Relaxed structures from a DFT study of a Ge dangling bond (backed by three Ge) near the interface of Al2O3 on Ge(001)

They can include metastable forms and reference structures, such as a clean host or a free molecule. Learned potentials proposed many of the starting structures, and made any amorphous part.

A reaction's end (Al52Ge96H5O90, charge +1), relaxed in r2SCAN:
243
Lattice="11.3521 0 0 0 11.3521 0 0.9681 0.4424 29.8057" pbc="T T T"
O 8.52 8.741 0.077
Ge 5.017 10.57 0.418
Ge 2.055 1.952 0.514
Ge 4.394 4.228 0.48
Ge 7.472 1.423 0.679
Ge 10.591 4.878 0.73
Ge 1.073 6.539 0.812
Ge 7.458 7.439 0.83
Ge 9.874 9.705 0.874
Ge 3.351 0.317 1.887
Ge 5.973 2.934 1.915
Ge 0.295 3.032 1.912
Ge 3.076 5.738 1.954
Ge 5.829 8.796 1.972
Ge 8.847 5.851 2.102
Ge 0.238 8.47 2.072
Ge 8.77 0.065 2.182
Ge 1.756 10.12 3.218
Ge 4.467 7.253 3.331
Ge 10.284 1.552 3.382
Ge 7.34 4.406 3.369
Ge 4.633 1.594 3.497
Ge 1.758 4.303 3.46
Ge 7.332 9.999 3.535
Ge 10.187 7.228 3.622
Ge 0.363 0.134 4.775
Ge 8.804 2.971 4.779
Ge 5.934 5.851 4.779
Ge 3.084 8.681 4.761
Ge 5.98 0.127 4.904
Ge 3.159 2.944 4.903
Ge 0.315 5.743 4.868
Ge 8.768 8.647 4.97
Ge 1.701 7.239 6.235
Ge 4.516 10.053 6.243
Ge 10.253 10.103 6.248
Ge 1.733 1.519 6.288
Ge 7.423 1.556 6.266
Ge 4.559 4.424 6.254
Ge 10.221 4.355 6.256
Ge 7.343 7.198 6.303
Ge 8.845 0.152 7.691
Ge 0.286 2.949 7.679
Ge 5.978 2.978 7.654
Ge 3.132 5.832 7.666
Ge 8.804 5.773 7.672
Ge 0.276 8.64 7.661
Ge 5.935 8.656 7.677
Ge 3.135 11.451 7.698
Ge 4.572 1.537 9.093
Ge 10.243 1.557 9.13
Ge 1.718 4.388 9.094
Ge 7.402 4.357 9.084
Ge 4.532 7.246 9.092
Ge 10.214 7.209 9.097
Ge 1.689 10.048 9.083
Ge 7.391 10.067 9.087
Ge 5.982 5.807 10.433
Ge 3.124 2.93 10.511
Ge 8.796 2.95 10.53
Ge 11.65 5.803 10.532
Ge 3.091 8.645 10.493
Ge 8.783 8.622 10.514
Ge 6.012 11.503 10.538
Ge 11.667 11.48 10.514
Ge 4.587 4.393 11.83
Ge 10.227 4.349 11.933
Ge 7.356 7.166 11.921
Ge 4.511 10.072 11.87
Ge 10.202 10.094 11.888
Ge 1.728 1.502 11.995
Ge 7.41 1.575 12.022
Ge 1.693 7.273 11.961
Ge 3.162 5.765 13.233
Ge 5.849 8.586 13.241
Ge 8.81 5.756 13.345
Ge 11.618 8.764 13.348
Ge 11.581 2.875 13.391
Ge 5.973 3.077 13.358
Ge 3.201 11.45 13.425
Ge 8.872 11.471 13.412
Ge 1.755 4.338 14.617
Ge 7.328 9.957 14.563
Ge 4.505 7.135 14.741
Ge 10.196 7.294 14.677
Ge 4.686 1.551 14.781
Ge 7.563 4.244 14.876
Ge 1.713 10.1 14.894
Ge 10.322 1.432 15.018
H 6.459 10.669 15.637
Ge 11.747 5.885 15.839
Ge 6.307 6.002 15.98
Ge 8.571 8.532 16.028
Ge 3.04 2.831 16.051
Ge 2.817 8.308 16.143
Ge 8.376 2.253 16.22
Ge 0.679 0.354 16.553
Ge 6.192 1.061 16.684
O 7.451 7.226 16.709
O 1.504 7.045 16.834
H 11.037 5.189 17.013
O 1.756 1.88 17.07
O 9.093 9.496 17.362
O 6.034 2.911 17.528
O 3.571 9.144 17.452
O 3.461 3.595 17.629
O 5.746 5.823 17.699
O 8.729 2.452 18.048
O 11.683 11.012 18.091
O 6.475 9.174 18.213
Al 5.134 4.26 18.394
Al 6.595 7.344 18.531
Al 1.814 3.161 18.559
Al 0.982 6.772 18.595
Al 4.776 9.179 18.663
O 1.65 5.098 18.852
Al 7.099 2.545 18.976
O 11.405 3.073 18.976
Al 8.343 9.372 18.968
H 4.874 1.481 19.176
O 1.27 8.341 19.191
O 10.738 6.224 19.335
O 8.126 7.587 19.391
Al 11.686 9.784 19.383
Al 9.883 2.243 19.542
O 5.738 1.39 19.589
O 5.036 7.682 19.557
O 6.611 4.058 19.689
O 10.047 9.177 19.831
O 4.331 4.766 19.857
O 4.452 10.434 19.894
Al 11.199 4.6 20.035
O 7.712 10.689 20.03
O 2.497 2.975 20.206
O 8.091 1.911 20.323
Al 9.772 7.445 20.333
Al 6.042 11.166 20.343
Al 2.676 4.916 20.365
O 10.261 0.711 20.554
O 9.771 3.743 20.688
O 1.354 10.707 20.688
Al 5.635 4.448 21.145
O 2.932 6.576 21.084
Al 3.081 10.474 21.094
O 1.048 4.949 21.314
Al 4.5 7.489 21.251
Al 8.58 11.662 21.363
Al 8.415 3.126 21.622
Al 11.62 0.446 21.659
O 5.647 6.15 21.69
O 11.159 7.383 21.719
O 8.769 6.973 21.812
Al 2.72 2.388 21.878
Al 1.38 6.614 21.942
O 3.463 0.647 22.009
O 3.525 8.995 21.989
O 4.573 3.304 22.056
O 6.267 8.552 22.088
O 6.272 11.49 22.06
O 0.968 1.899 22.319
O 7.247 4.215 22.321
Al 7.067 7.005 22.279
O 8.806 1.671 22.569
O 8.519 10.333 22.674
Al 4.889 0.577 23.109
Al 10.027 7.099 23.058
Al 6.775 9.862 23.157
O 11.273 10.89 23.153
O 2.579 3.251 23.492
O 1.716 6.717 23.598
Al 4.301 3.457 23.813
Al 3.838 9.049 23.766
O 7.392 6.445 23.942
O 5.096 10.353 23.896
Al 9.77 10.243 23.989
Al 0.897 2.695 24.057
Al 7.109 4.59 24.094
O 10.383 5.777 24.221
O 9.996 8.446 24.181
O 4.821 1.826 24.326
Al 8.859 1.832 24.294
O 10.289 2.892 24.419
O 4.442 7.575 24.356
O 5.306 4.771 24.517
O 7.368 2.768 24.56
O 2.575 10.005 24.635
Al 1.041 10.912 24.569
Al 12.128 5.921 24.729
O 7.142 9.111 24.849
O 9.012 11.562 24.993
O 1.319 1.233 25.053
O 0.875 4.235 25.181
Al 9.931 4.398 25.39
Al 4.896 6.335 25.437
Al 7.646 7.451 25.382
O 11.195 10.068 25.578
O 8.152 4.719 25.665
Al 10.714 8.248 25.948
Al 5.166 1.465 26.075
O 12.01 6.971 26.147
O 6.571 11.723 26.186
Al 7.299 3.245 26.326
Al 6.417 9.964 26.291
O 9.046 7.626 26.419
Al 3.237 10.134 26.369
O 3.716 0.566 26.46
O 6.335 6.874 26.468
O 2.765 3.088 26.658
O 3.762 5.87 26.711
Al 8.387 11.671 26.74
Al 2.121 1.434 26.773
O 5.654 2.98 26.821
O 8.511 2.145 26.893
Al 0.909 3.833 26.961
O 10.447 4.052 27.044
O 2.752 8.495 26.96
O 4.871 9.585 26.959
O 1.683 10.96 27.222
Al 2.138 6.824 27.274
O 7.914 9.952 27.332
Al 11.255 10.57 27.445
O 11.93 2.161 27.489
Al 3.464 4.341 27.615
O 9.974 11.74 27.582
O 10.712 8.902 27.658
Al 10.134 2.273 27.765
O 1.773 5.079 27.87
Al 8.982 8.656 27.959
Al 6.393 6.813 28.281
Al 3.878 8.602 28.436
O 6.232 5.175 28.867
O 7.999 7.443 28.902
H 5.541 10.525 28.872
O 2.607 1.352 28.977
O 2.548 7.317 28.974
Al 2.128 11.03 28.996
O 5.248 7.782 29.071
H 10.972 5.05 29.164
O 11.764 10.791 29.306
O 9.597 2.601 29.426
O 3.954 3.763 29.365
O 3.293 9.912 29.452
O 7.315 0.744 29.657

A reaction's end (Al52Ge96H5O90, charge +1), relaxed in r2SCAN:
243
Lattice="11.3521 0 0 0 11.3521 0 0.9681 0.4424 29.8057" pbc="T T T"
O 8.533 8.755 0.078
Ge 5.041 10.567 0.435
Ge 2.078 1.96 0.504
Ge 4.414 4.229 0.475
Ge 7.501 1.414 0.703
Ge 10.604 4.869 0.731
Ge 1.083 6.533 0.813
Ge 7.474 7.447 0.831
Ge 9.894 9.713 0.875
Ge 3.363 0.313 1.885
Ge 5.988 2.927 1.917
Ge 0.31 3.02 1.907
Ge 3.091 5.73 1.952
Ge 5.845 8.79 1.987
Ge 8.859 5.847 2.097
Ge 0.252 8.464 2.072
Ge 8.785 0.051 2.207
Ge 1.772 10.11 3.218
Ge 4.483 7.239 3.334
Ge 10.307 1.54 3.387
Ge 7.356 4.399 3.369
Ge 4.648 1.579 3.499
Ge 1.774 4.287 3.457
Ge 10.201 7.218 3.622
Ge 7.35 9.979 3.551
Ge 0.38 0.116 4.779
Ge 8.821 2.957 4.777
Ge 5.946 5.835 4.783
Ge 3.097 8.664 4.761
Ge 5.992 0.107 4.912
Ge 3.171 2.925 4.903
Ge 0.328 5.724 4.865
Ge 8.782 8.623 4.983
Ge 1.714 7.217 6.232
Ge 1.751 1.495 6.293
Ge 7.439 1.54 6.261
Ge 10.236 4.333 6.26
Ge 4.571 4.402 6.254
Ge 7.357 7.171 6.314
Ge 4.532 10.021 6.25
Ge 10.268 10.085 6.252
Ge 8.851 0.131 7.69
Ge 0.297 2.919 7.684
Ge 5.995 2.958 7.651
Ge 8.815 5.742 7.681
Ge 3.14 5.804 7.666
Ge 0.286 8.612 7.657
Ge 5.943 8.614 7.694
Ge 3.157 11.424 7.7
Ge 4.598 1.514 9.089
Ge 10.25 1.526 9.136
Ge 7.414 4.324 9.097
Ge 1.729 4.36 9.095
Ge 4.549 7.182 9.115
Ge 10.223 7.183 9.097
Ge 1.711 10.009 9.072
Ge 7.396 10.044 9.085
Ge 3.144 2.899 10.503
Ge 8.801 2.919 10.547
Ge 5.993 5.741 10.484
Ge 11.648 5.765 10.531
Ge 3.104 8.599 10.488
Ge 8.779 8.591 10.506
Ge 11.678 11.429 10.494
Ge 6.029 11.482 10.543
Ge 4.518 10.04 11.849
Ge 1.73 1.472 11.949
Ge 4.611 4.292 11.898
Ge 7.357 7.153 11.938
Ge 10.205 10.053 11.867
Ge 7.449 1.513 12.049
Ge 10.22 4.334 11.951
Ge 1.708 7.216 11.952
Ge 3.195 5.736 13.247
Ge 5.862 8.598 13.253
Ge 11.606 8.699 13.315
Ge 11.585 2.821 13.354
Ge 8.761 5.713 13.381
Ge 3.157 11.387 13.374
Ge 8.943 11.433 13.43
Ge 6.022 2.97 13.454
Ge 1.767 4.273 14.57
Ge 7.294 10.023 14.579
Ge 4.516 7.146 14.747
Ge 10.249 7.206 14.689
Ge 4.613 1.421 14.807
Ge 1.66 10.063 14.837
Ge 10.303 1.505 15.048
Ge 7.586 4.167 14.971
Ge 11.758 5.772 15.859
Ge 8.571 8.504 15.932
H 5.267 0.594 15.977
Ge 2.977 2.737 16.021
Ge 6.321 5.997 15.959
Ge 2.731 8.276 16.104
Ge 8.254 2.101 16.293
Ge 0.644 0.317 16.514
O 7.469 7.242 16.694
O 1.453 7.002 16.839
Ge 6.869 10.801 16.914
H 11.05 5.073 17.029
O 1.749 1.817 17.108
O 8.638 9.728 17.332
O 3.385 3.614 17.544
O 3.24 9.173 17.498
O 6.108 3.265 17.597
O 5.634 5.976 17.662
O 6.064 9.21 17.811
O 8.766 2.517 18.025
O 11.662 10.853 18.014
Al 4.935 4.376 18.179
Al 6.523 7.474 18.424
Al 1.802 3.148 18.571
Al 1.014 6.708 18.611
Al 4.5 9.183 18.638
H 4.997 1.425 18.723
O 1.738 5.084 18.844
Al 7.091 2.615 18.902
O 11.419 3.039 19.026
Al 8.57 9.401 19.097
O 5.766 1.344 19.293
O 10.748 6.164 19.336
O 8.062 7.715 19.311
O 1.335 8.238 19.296
Al 11.828 9.735 19.376
Al 9.844 2.209 19.553
O 5.052 7.804 19.567
O 4.461 4.723 19.803
O 10.172 9.099 19.779
O 4.387 10.485 19.849
O 7.646 10.585 20.001
O 6.944 3.889 20.122
Al 11.17 4.535 20.094
O 8.094 1.761 20.184
O 2.546 2.982 20.196
Al 6.004 11.222 20.238
Al 2.768 4.888 20.355
Al 9.839 7.378 20.353
O 10.236 0.667 20.577
O 9.719 3.707 20.675
O 1.373 10.717 20.675
O 3.002 6.542 21.098
Al 3.093 10.526 21.118
Al 5.665 4.465 21.194
O 1.086 4.928 21.292
Al 4.541 7.539 21.277
Al 8.485 0.377 21.361
Al 8.154 3.233 21.405
Al 11.606 0.447 21.652
O 5.653 6.177 21.662
O 11.164 7.331 21.729
O 8.765 6.991 21.776
Al 2.7 2.419 21.89
Al 1.417 6.581 21.931
O 6.247 11.574 21.941
O 3.459 0.693 22.016
O 3.532 9.029 21.983
O 4.524 3.385 22.072
O 6.263 8.533 22.118
O 0.955 1.909 22.302
Al 7.073 6.973 22.305
O 8.601 1.796 22.486
O 7.243 4.318 22.473
O 8.485 10.387 22.668
Al 4.92 0.647 23.069
Al 10.005 7.102 23.07
O 11.27 10.898 23.146
Al 6.773 9.858 23.161
O 2.549 3.265 23.508
O 1.729 6.691 23.591
Al 4.271 3.514 23.837
Al 3.856 9.103 23.761
O 5.12 10.413 23.837
O 7.42 6.498 23.981
Al 9.753 10.287 23.991
Al 0.862 2.708 24.058
Al 8.801 1.899 24.196
Al 7.107 4.626 24.193
O 10.37 5.799 24.238
O 9.976 8.478 24.161
O 4.831 1.878 24.305
O 10.265 2.904 24.396
O 4.45 7.631 24.359
O 5.284 4.824 24.552
O 2.583 10.036 24.628
Al 1.038 10.93 24.566
O 7.348 2.795 24.662
Al 12.119 5.935 24.732
O 7.138 9.164 24.863
O 9 11.644 24.957
O 1.299 1.25 25.051
O 0.839 4.247 25.187
Al 9.93 4.4 25.402
Al 7.645 7.511 25.404
Al 4.89 6.392 25.451
O 11.184 10.09 25.566
O 8.156 4.749 25.736
Al 10.714 8.276 25.947
Al 5.165 1.513 26.06
O 12.014 6.998 26.14
O 6.567 0.418 26.188
Al 6.427 10.017 26.317
O 3.719 0.593 26.43
Al 7.293 3.275 26.413
O 9.05 7.677 26.426
Al 3.243 10.158 26.37
O 6.333 6.923 26.48
O 2.767 3.11 26.625
O 3.767 5.901 26.719
Al 8.393 11.735 26.727
Al 2.127 1.456 26.763
O 5.612 3.031 26.845
O 8.466 2.179 27.044
Al 0.916 3.846 26.968
O 2.762 8.512 26.956
O 4.877 9.618 26.959
O 10.45 4.048 27.057
O 1.692 10.977 27.215
Al 2.144 6.837 27.276
O 7.932 10.005 27.334
Al 11.265 10.597 27.439
O 9.997 0.422 27.54
O 11.952 2.179 27.508
Al 3.498 4.343 27.591
O 10.726 8.932 27.658
Al 10.147 2.289 27.8
O 1.792 5.089 27.862
Al 8.993 8.703 27.97
Al 6.397 6.84 28.29
Al 3.872 8.618 28.442
O 6.259 5.195 28.87
O 8.001 7.481 28.899
H 5.567 10.517 28.89
O 2.639 1.366 28.958
O 2.536 7.342 28.974
Al 2.134 11.053 28.992
O 5.24 7.795 29.077
H 10.99 5.048 29.163
O 11.768 10.823 29.305
O 3.972 3.773 29.355
O 9.676 2.576 29.49
O 3.293 9.932 29.453
O 7.344 0.736 29.68

A reaction's end (Al52Ge96H5O90, charge +1), relaxed in r2SCAN:
243
Lattice="11.3521 0 0 0 11.3521 0 0.9681 0.4424 29.8057" pbc="T T T"
O 8.511 8.752 0.087
Ge 5.007 10.578 0.41
Ge 2.052 1.961 0.52
Ge 4.388 4.235 0.48
Ge 7.468 1.429 0.68
Ge 10.583 4.886 0.721
Ge 1.066 6.545 0.81
Ge 7.451 7.447 0.831
Ge 9.868 9.713 0.875
Ge 3.348 0.325 1.887
Ge 5.968 2.942 1.912
Ge 0.288 3.044 1.908
Ge 3.071 5.747 1.95
Ge 5.818 8.806 1.966
Ge 8.843 5.861 2.098
Ge 0.233 8.478 2.07
Ge 8.764 0.074 2.182
Ge 1.749 10.131 3.211
Ge 4.458 7.265 3.325
Ge 10.275 1.566 3.377
Ge 7.332 4.418 3.363
Ge 4.63 1.603 3.494
Ge 1.752 4.314 3.456
Ge 7.323 10.012 3.527
Ge 10.182 7.238 3.618
Ge 0.356 0.148 4.765
Ge 8.795 2.986 4.774
Ge 5.927 5.866 4.77
Ge 3.076 8.694 4.755
Ge 5.978 0.14 4.902
Ge 3.155 2.954 4.894
Ge 0.312 5.754 4.862
Ge 8.761 8.661 4.958
Ge 4.552 4.438 6.243
Ge 10.213 4.37 6.246
Ge 1.694 7.253 6.229
Ge 4.513 10.063 6.233
Ge 10.243 10.118 6.237
Ge 1.727 1.531 6.276
Ge 7.412 1.575 6.264
Ge 7.337 7.215 6.29
Ge 0.266 8.658 7.65
Ge 3.136 0.115 7.68
Ge 8.836 0.168 7.68
Ge 0.277 2.962 7.663
Ge 5.971 3.005 7.654
Ge 3.125 5.842 7.655
Ge 8.804 5.802 7.656
Ge 5.928 8.663 7.67
Ge 4.554 1.562 9.082
Ge 10.24 1.567 9.113
Ge 1.699 4.405 9.077
Ge 7.407 4.395 9.07
Ge 4.531 7.245 9.086
Ge 10.206 7.232 9.094
Ge 1.695 10.061 9.057
Ge 7.379 10.084 9.073
Ge 5.988 5.826 10.447
Ge 5.998 0.173 10.515
Ge 3.087 2.946 10.497
Ge 8.809 2.992 10.499
Ge 11.644 5.826 10.525
Ge 3.08 8.644 10.47
Ge 8.78 8.658 10.508
Ge 11.682 11.494 10.483
Ge 4.559 4.402 11.804
Ge 4.477 10.095 11.833
Ge 10.252 4.354 11.936
Ge 7.347 7.225 11.931
Ge 10.225 10.122 11.861
Ge 1.684 1.528 11.993
Ge 7.42 1.61 11.96
Ge 1.694 7.279 11.964
Ge 3.188 5.79 13.243
Ge 5.816 8.651 13.247
Ge 8.989 0.261 13.338
Ge 5.917 3.041 13.299
Ge 8.787 5.756 13.308
Ge 11.64 8.807 13.35
Ge 11.56 2.876 13.449
Ge 3.136 11.436 13.386
Ge 7.245 10.271 14.37
Ge 1.875 4.264 14.62
Ge 10.332 7.165 14.605
Ge 4.669 1.467 14.73
Ge 7.435 4.303 14.777
Ge 4.475 7.214 14.767
Ge 1.651 10.165 14.936
H 8.19 9.1 14.953
Ge 10.134 1.652 15.158
Ge 11.862 5.792 15.85
Ge 6.481 0.496 16.006
Ge 6.251 6.035 15.995
Ge 3.139 2.754 16.123
Ge 8.86 8.249 16.232
Ge 2.773 8.358 16.168
Ge 7.941 2.483 16.397
Ge 0.568 0.447 16.576
O 7.483 7.201 16.681
O 1.499 7.042 16.837
H 11.06 5.14 16.988
O 1.775 1.903 17.099
O 6.387 3.147 17.373
O 9.056 9.498 17.37
H 5.979 11.38 17.354
O 3.577 9.13 17.476
O 3.591 3.54 17.652
O 5.757 5.853 17.723
O 8.706 2.321 18.072
O 11.676 10.991 18.079
O 6.46 9.124 18.218
Al 5.239 4.219 18.411
Al 1.836 3.143 18.586
Al 0.997 6.753 18.611
Al 6.555 7.328 18.6
Al 4.764 9.172 18.712
O 1.69 5.082 18.813
Al 7.047 2.409 18.991
O 11.403 3.052 18.985
Al 8.308 9.358 19.012
O 5.779 1.261 19.182
O 1.256 8.334 19.183
O 10.744 6.2 19.323
O 8.131 7.551 19.378
Al 11.68 9.784 19.397
Al 9.863 2.208 19.556
O 5.025 7.67 19.599
O 6.591 3.95 19.73
O 4.357 4.775 19.836
O 10.039 9.15 19.82
O 4.439 10.4 19.936
Al 11.186 4.57 20.042
O 7.684 10.652 20.053
O 2.487 3.003 20.233
Al 6.002 11.304 20.227
Al 9.78 7.424 20.339
O 8.092 1.884 20.362
Al 2.702 4.917 20.35
O 10.245 0.681 20.56
O 9.757 3.729 20.69
O 1.34 10.697 20.7
O 2.941 6.569 21.097
Al 3.079 10.476 21.103
Al 5.616 4.418 21.151
O 1.046 4.961 21.286
Al 4.508 7.494 21.3
Al 8.518 11.658 21.371
Al 8.402 3.111 21.629
Al 11.599 0.438 21.667
O 5.644 6.119 21.706
O 11.152 7.371 21.719
O 8.761 6.971 21.816
Al 2.707 2.383 21.885
Al 1.382 6.606 21.941
O 3.436 0.651 22.026
O 3.494 8.988 22.012
O 6.258 11.542 21.993
O 4.557 3.291 22.071
O 6.232 8.508 22.112
O 0.947 1.895 22.327
O 7.249 4.205 22.345
Al 7.06 6.973 22.296
O 8.81 1.661 22.59
O 8.483 10.328 22.687
Al 4.899 0.605 23.072
Al 10.021 7.095 23.064
Al 6.748 9.855 23.13
O 11.253 10.881 23.164
O 2.56 3.25 23.501
O 1.702 6.705 23.601
Al 4.282 3.457 23.824
Al 3.836 9.066 23.77
O 5.1 10.375 23.865
O 7.39 6.434 23.96
Al 9.743 10.242 23.989
Al 0.881 2.69 24.061
Al 7.101 4.577 24.111
O 10.37 5.776 24.233
O 9.988 8.447 24.184
O 4.814 1.827 24.327
Al 8.851 1.827 24.306
O 10.279 2.89 24.442
O 4.431 7.59 24.37
O 5.294 4.77 24.528
O 7.359 2.757 24.586
O 2.572 10.012 24.647
Al 1.031 10.906 24.569
Al 12.116 5.917 24.736
O 7.125 9.111 24.848
O 9.007 11.559 25.011
O 1.304 1.227 25.058
O 0.862 4.233 25.192
Al 9.921 4.397 25.406
Al 4.891 6.34 25.438
Al 7.637 7.459 25.384
O 11.198 10.061 25.592
O 8.143 4.711 25.686
Al 10.711 8.249 25.953
Al 5.158 1.467 26.07
O 12.006 6.97 26.153
O 6.563 11.727 26.197
Al 7.288 3.24 26.347
Al 6.41 9.968 26.288
O 9.038 7.631 26.421
Al 3.229 10.137 26.374
O 3.709 0.568 26.466
O 6.328 6.88 26.475
O 2.757 3.086 26.658
O 3.759 5.872 26.715
Al 2.111 1.432 26.764
O 5.637 2.982 26.833
Al 8.379 11.672 26.753
O 8.496 2.144 26.93
Al 0.904 3.832 26.969
O 2.746 8.497 26.968
O 4.866 9.59 26.965
O 10.442 4.051 27.061
O 1.68 10.962 27.233
Al 2.136 6.822 27.275
O 7.903 9.953 27.34
Al 11.251 10.568 27.447
O 11.928 2.159 27.497
Al 3.466 4.336 27.609
O 9.97 11.738 27.594
O 10.705 8.9 27.669
Al 10.131 2.272 27.776
O 1.774 5.076 27.877
Al 8.974 8.659 27.956
Al 6.387 6.819 28.282
Al 3.876 8.607 28.439
O 6.231 5.181 28.872
O 7.996 7.448 28.907
H 5.53 10.539 28.861
O 2.604 1.354 28.994
O 2.547 7.317 28.977
Al 2.126 11.033 29.001
O 5.245 7.787 29.081
H 10.96 5.059 29.157
O 11.762 10.794 29.313
O 9.608 2.605 29.443
O 3.951 3.767 29.37
O 3.29 9.913 29.463
O 7.311 0.751 29.66
